Relaxed structures: P42/nmc ZrO2(100) on F-43m ScNiSb(110)

3 cells of ZrO2(100) on 2 of ScNiSb(110), with [011] along [001]; the film is strained by −2.6% and −4.8% in the plane and +2.4% along its normal. The learned potential PET-MAD placed the film on the substrate, for up to three pairs of terminations. DFT then relaxed up to 6 Å on each side of the interface, with the rest of the substrate held and the rest of the film rigid, and the same atoms of each slab alone.

The interface (22 Ni, 66 O, 22 Sb, 22 Sc and 33 Zr atoms), relaxed in r2SCAN+rVV10:
165
Lattice="0 6.0657 0 -8.5783 0 0 0 0 56" pbc="T T F"
Sb -4.289 3.015 6.644
Sb 0 3.015 6.644
Sc -4.288 6.031 6.846
Sc 0.001 6.031 6.846
Ni -6.434 4.454 6.946
Ni -2.145 4.454 6.946
Sb -6.434 0.01 8.926
Sb -2.145 0.01 8.926
Ni -4.289 1.508 8.941
Ni 0 1.508 8.941
Sc -6.431 3.027 8.896
Sc -2.142 3.027 8.896
Sc -8.576 0.001 11.061
Sc -4.287 0.001 11.061
Sb -4.29 3.034 11.059
Sb -0.001 3.034 11.059
Ni -6.434 4.547 11.061
Ni -2.145 4.547 11.061
Sb -6.434 0 13.187
Sb -2.145 0 13.187
Ni -4.289 1.516 13.187
Ni 0 1.516 13.187
Sc -6.434 3.033 13.187
Sc -2.145 3.033 13.187
Sc -4.289 0 15.332
Sc 0 0 15.332
Sb -4.289 3.033 15.332
Sb 0 3.033 15.332
Ni -6.434 4.549 15.332
Ni -2.145 4.549 15.332
Sb -6.434 0 17.476
Sb -2.145 0 17.476
Ni -4.289 1.516 17.476
Ni 0 1.516 17.476
Sc -6.434 3.033 17.476
Sc -2.145 3.033 17.476
Sc -4.289 0 19.621
Sc 0 0 19.621
Sb -4.289 3.033 19.621
Sb 0 3.033 19.621
Ni -6.434 4.549 19.621
Ni -2.145 4.549 19.621
Sb -6.434 0 21.765
Sb -2.145 0 21.765
Ni -4.289 1.516 21.765
Ni 0 1.516 21.765
Sc -6.434 3.033 21.765
Sc -2.145 3.033 21.765
Sb -4.299 3.04 23.874
Sb -0.004 3.019 23.897
Ni -6.441 4.556 23.914
Ni -2.152 4.565 23.913
Sc -0.005 6.046 23.915
Sc -4.3 6.062 23.943
Ni -4.296 1.52 25.99
Ni -0.018 1.472 25.986
Sc -6.409 3.027 26.027
Sc -2.193 3.063 26.005
Sb -2.111 0.052 26.1
Sb -6.502 6.061 26.119
Sb -0.084 3.013 27.966
Sb -4.226 3.161 28.119
Sc -4.346 0.151 28.174
Ni -6.452 4.463 28.2
Ni -2.137 4.712 28.216
Sc -8.461 5.971 28.731
O -7.282 4.704 30.098
O -4.531 0.449 30.171
O -0.229 0.58 30.678
Zr -2.497 0.639 30.84
Zr -8.201 2.777 30.819
Zr -5.311 4.653 30.802
O -6.102 2.627 30.947
O -3.126 4.669 30.893
O -1.706 2.537 30.975
O -0.287 3.942 32.438
O -6.138 5.841 32.418
O -3.436 1.664 32.523
Zr -2.497 3.683 32.494
O -7.691 1.828 32.719
Zr -5.472 1.782 32.656
O -4.694 3.828 32.704
Zr -8.264 5.882 32.67
O -1.816 5.896 32.673
O -1.738 2.638 34.366
O -7.45 4.707 34.442
O -4.647 0.62 34.5
O -0.31 0.601 34.524
Zr -2.553 0.687 34.459
O -6.046 2.627 34.489
Zr -8.259 2.773 34.504
O -3.134 4.655 34.496
Zr -5.346 4.756 34.476
Zr -5.411 1.758 36.32
O -7.652 1.897 36.321
O -3.346 1.87 36.321
Zr -2.551 3.78 36.32
O -4.793 3.919 36.321
O -0.487 3.892 36.321
Zr -8.27 5.802 36.32
O -6.206 5.914 36.321
O -1.933 5.941 36.321
O -4.604 0.622 38.162
O -0.294 0.598 38.162
Zr -2.538 0.733 38.162
O -6.013 2.619 38.162
O -1.744 2.644 38.162
Zr -8.257 2.755 38.162
O -3.154 4.641 38.162
O -7.463 4.666 38.162
Zr -5.398 4.777 38.162
Zr -5.411 1.758 40.002
O -7.652 1.897 40.003
O -3.346 1.87 40.003
Zr -2.551 3.78 40.002
O -4.793 3.919 40.003
O -0.487 3.892 40.003
Zr -8.27 5.802 40.002
O -6.206 5.914 40.003
O -1.933 5.941 40.003
O -4.604 0.622 41.844
O -0.294 0.598 41.844
Zr -2.538 0.733 41.844
O -6.013 2.619 41.844
O -1.744 2.644 41.844
Zr -8.257 2.755 41.844
O -3.154 4.641 41.844
O -7.463 4.666 41.844
Zr -5.398 4.777 41.844
Zr -5.411 1.758 43.684
O -7.652 1.897 43.685
O -3.346 1.87 43.685
Zr -2.551 3.78 43.684
O -4.793 3.919 43.685
O -0.487 3.892 43.685
Zr -8.27 5.802 43.684
O -6.206 5.914 43.685
O -1.933 5.941 43.685
Zr -2.555 0.754 45.439
Zr -8.274 2.776 45.439
Zr -5.414 4.798 45.439
O -4.585 0.592 45.476
O -0.278 0.569 45.548
O -5.997 2.591 45.548
O -1.726 2.614 45.476
O -7.444 4.636 45.476
O -3.138 4.612 45.548
O -7.718 1.991 47.36
O -3.419 1.978 47.389
O -4.859 4.013 47.36
O -0.56 4 47.389
O -6.279 6.022 47.389
O -1.999 6.034 47.36
Zr -5.53 1.929 47.579
Zr -2.67 3.951 47.579
Zr -8.389 5.973 47.579
Zr -2.683 0.935 48.993
Zr -8.401 2.957 48.993
Zr -5.542 4.978 48.993
O -0.512 0.898 49.239
O -6.231 2.92 49.239
O -3.371 4.942 49.239
O -4.769 0.855 49.306
O -1.909 2.877 49.306
O -7.628 4.899 49.306

The strained slab of P42/nmc ZrO2(100) alone (66 O and 33 Zr atoms), relaxed in r2SCAN+rVV10:
99
Lattice="0 6.0657 0 -8.5783 0 0 0 0 32" pbc="T T F"
O -4.805 0.816 6.706
O -1.945 2.837 6.705
O -7.664 4.859 6.707
O -0.542 0.853 6.764
O -6.261 2.875 6.763
O -3.402 4.897 6.763
Zr -2.71 0.886 7.001
Zr -8.429 2.908 7.001
Zr -5.57 4.931 7.001
Zr -5.556 1.877 8.422
Zr -2.696 3.899 8.422
Zr -8.415 5.921 8.423
O -7.74 1.934 8.633
O -3.442 1.921 8.617
O -0.583 3.942 8.617
O -4.881 3.956 8.633
O -6.301 5.965 8.617
O -2.021 5.978 8.633
O -4.616 0.549 10.523
O -0.308 0.523 10.453
O -6.027 2.545 10.453
O -1.757 2.571 10.523
O -7.476 4.593 10.522
O -3.168 4.566 10.453
Zr -2.582 0.705 10.553
Zr -8.301 2.727 10.553
Zr -5.441 4.749 10.553
Zr -5.438 1.71 12.322
O -7.679 1.849 12.322
O -3.373 1.823 12.322
Zr -2.579 3.732 12.322
O -0.514 3.844 12.322
O -4.82 3.871 12.322
Zr -8.297 5.754 12.322
O -6.233 5.866 12.322
O -1.96 5.893 12.322
O -0.322 0.55 14.163
O -4.63 0.574 14.163
Zr -2.565 0.685 14.163
O -6.04 2.572 14.163
O -1.771 2.596 14.163
Zr -8.284 2.707 14.163
O -7.49 4.618 14.163
O -3.181 4.594 14.163
Zr -5.425 4.729 14.163
Zr -5.438 1.71 16.003
O -7.679 1.849 16.004
O -3.373 1.823 16.004
Zr -2.579 3.732 16.003
O -0.514 3.844 16.004
O -4.82 3.871 16.004
Zr -8.297 5.754 16.003
O -6.233 5.866 16.004
O -1.96 5.893 16.004
O -0.322 0.55 17.845
O -4.63 0.574 17.845
Zr -2.565 0.685 17.845
O -6.04 2.572 17.845
O -1.771 2.596 17.845
Zr -8.284 2.707 17.845
O -7.49 4.618 17.845
O -3.181 4.594 17.845
Zr -5.425 4.729 17.845
Zr -5.438 1.71 19.685
O -7.679 1.849 19.686
O -3.373 1.823 19.686
Zr -2.579 3.732 19.685
O -0.514 3.844 19.686
O -4.82 3.871 19.686
Zr -8.297 5.754 19.685
O -6.233 5.866 19.686
O -1.96 5.893 19.686
Zr -2.582 0.707 21.44
Zr -8.301 2.729 21.44
Zr -5.441 4.751 21.44
O -4.612 0.545 21.477
O -0.305 0.521 21.549
O -6.024 2.543 21.549
O -1.753 2.567 21.477
O -7.471 4.588 21.477
O -3.165 4.565 21.549
O -7.745 1.943 23.361
O -3.446 1.93 23.39
O -4.886 3.965 23.361
O -0.587 3.952 23.39
O -6.306 5.974 23.39
O -2.026 5.987 23.361
Zr -5.557 1.881 23.58
Zr -2.697 3.903 23.58
Zr -8.416 5.925 23.58
Zr -2.709 0.887 24.994
Zr -8.428 2.909 24.994
Zr -5.569 4.931 24.994
O -0.539 0.85 25.241
O -6.258 2.872 25.241
O -3.398 4.894 25.241
O -4.796 0.807 25.307
O -1.936 2.829 25.307
O -7.655 4.851 25.307
